Relaxed crystal structures

ScHf3N4 (P63/mmc), no spin, relaxed in r2SCAN:
{"group": "P6_3/mmc", "cell": {"a": 6.269, "c": 5.414}, "sites": [["Sc", "2c", "1/3", "2/3", 0.25], ["Hf", "6h", 0.8305, 0.661, 0.25], ["N", "2a", 0, 0, 0], ["N", "6g", 0.5, 0, 0]]}

Hf36B (P-3m1), no spin, relaxed in r2SCAN:
{"group": "P-3m1", "cell": {"a": 9.602, "c": 10.165}, "sites": [["B", "1a", 0, 0, 0], ["Hf", "6i", 0.1124, 0.8876, 0.1332], ["Hf", "6i", 0.4442, 0.5558, 0.1259], ["Hf", "6i", 0.7767, 0.2233, 0.1277], ["Hf", "6i", 0.112, 0.888, 0.6244], ["Hf", "6i", 0.4449, 0.5551, 0.6254], ["Hf", "6i", 0.7763, 0.2237, 0.624]]}

Sc4Hf12H (P3m1), no spin, relaxed in r2SCAN:
{"group": "P3m1", "cell": {"a": 6.456, "c": 10.079}, "sites": [["Sc", "1b", "1/3", "2/3", 0.122], ["Sc", "1b", "1/3", "2/3", 0.6346], ["Sc", "1c", "2/3", "1/3", 0.3773], ["Sc", "1c", "2/3", "1/3", 0.8767], ["Hf", "3d", 0.1627, 0.8373, 0.3782], ["Hf", "3d", 0.1645, 0.8355, 0.8774], ["Hf", "3d", 0.835, 0.165, 0.126], ["Hf", "3d", 0.8348, 0.1652, 0.6271], ["H", "1b", "1/3", "2/3", 0.3297]]}

ScHf3 (P63/mmc), no spin, relaxed in r2SCAN:
{"group": "P6_3/mmc", "cell": {"a": 6.431, "c": 5.035}, "sites": [["Sc", "2c", "1/3", "2/3", 0.25], ["Hf", "6h", 0.8335, 0.667, 0.25]]}

Hf36C (P-3m1), no spin, relaxed in r2SCAN:
{"group": "P-3m1", "cell": {"a": 9.6, "c": 10.122}, "sites": [["C", "1a", 0, 0, 0], ["Hf", "6i", 0.1101, 0.8899, 0.1281], ["Hf", "6i", 0.4444, 0.5556, 0.1256], ["Hf", "6i", 0.7768, 0.2232, 0.1283], ["Hf", "6i", 0.1119, 0.8881, 0.6246], ["Hf", "6i", 0.4446, 0.5554, 0.6245], ["Hf", "6i", 0.7771, 0.2229, 0.6258]]}

ScHf3N2 (P-3m1), relaxed in revTPSS:
{"group": "P-3m1", "cell": {"a": 6.429, "c": 5.178}, "sites": [["Sc", "2d", "1/3", "2/3", 0.2446], ["Hf", "6i", 0.1667, 0.8333, 0.7591], ["N", "1a", 0, 0, 0], ["N", "3e", 0.5, 0, 0]]}
